Relaxed crystal structures

Ba3N (P63/mcm), relaxed in r2SCAN+D3:
{"group": "P6_3/mcm", "cell": {"a": 7.687, "c": 7.001}, "sites": [["Ba", "6g", 0.2697, 0, 0.25], ["N", "2b", 0, 0, 0]]}

Ba2N (R-3m), relaxed in r2SCAN+D3:
{"group": "R-3m", "cell": {"a": 3.987, "c": 22.733}, "sites": [["Ba", "6c", 0, 0, 0.2678], ["N", "3a", 0, 0, 0]]}

BaN2 (C2/c), relaxed in r2SCAN+D3:
{"group": "C2/c", "cell": {"a": 7.126, "b": 4.379, "c": 7.236, "beta": 104.74}, "sites": [["Ba", "4e", 0, 0.2027, 0.25], ["N", "8f", 0.2973, 0.1459, 0.0449]]}

BaN2 (I4/mmm), relaxed in r2SCAN+D3:
{"group": "I4/mmm", "cell": {"a": 4.065, "c": 6.602}, "sites": [["Ba", "2a", 0, 0, 0], ["N", "4e", 0, 0, 0.4071]]}

BaN2 (Pnma), relaxed in r2SCAN+D3:
{"group": "Pnma", "cell": {"a": 8.674, "b": 5.768, "c": 4.381}, "sites": [["Ba", "4c", 0.1273, 0.25, 0.6966], ["N", "4c", 0.3343, 0.25, 0.1445], ["N", "4c", 0.425, 0.25, 0.3574]]}

Ba2N2Te (C2/m), relaxed in r2SCAN+D3:
{"group": "C2/m", "cell": {"a": 7.945, "b": 4.569, "c": 8.262, "beta": 113.31}, "sites": [["Ba", "4i", 0.7205, 0, 0.2152], ["Te", "2d", 0.5, 0, 0.5], ["N", "4i", 0.9475, 0, 0.0375]]}

BaN2 (C2/m), relaxed in r2SCAN+D3:
{"group": "C2/m", "cell": {"a": 7.65, "b": 4.162, "c": 7.562, "beta": 107.43}, "sites": [["Ba", "4i", 0.205, 0, 0.2409], ["N", "4i", 0.4443, 0, 0.045], ["N", "4i", 0.9236, 0, 0.4383]]}

BaN2 (P42/mnm), relaxed in r2SCAN+D3:
{"group": "P4_2/mnm", "cell": {"a": 4.573, "c": 5.641}, "sites": [["Ba", "2a", 0, 0, 0], ["N", "4f", 0.4058, 0.4058, 0]]}

BaN2 (P3121), relaxed in rev-vdW-DF2:
{"group": "P3_121", "cell": {"a": 4.196, "c": 10.699}, "sites": [["Ba", "3b", 0.2518, 0, "5/6"], ["N", "6c", 0.4533, 0.1439, 0.3634]]}

BaN (C2/m), relaxed in r2SCAN+D3:
{"group": "C2/m", "cell": {"a": 14.259, "b": 3.958, "c": 6.83, "beta": 91.1}, "sites": [["Ba", "4i", 0.1429, 0, 0.4077], ["Ba", "4i", 0.6443, 0, 0.9108], ["N", "4i", 0.2617, 0, 0.7477], ["N", "4i", 0.0154, 0, 0.0848]]}
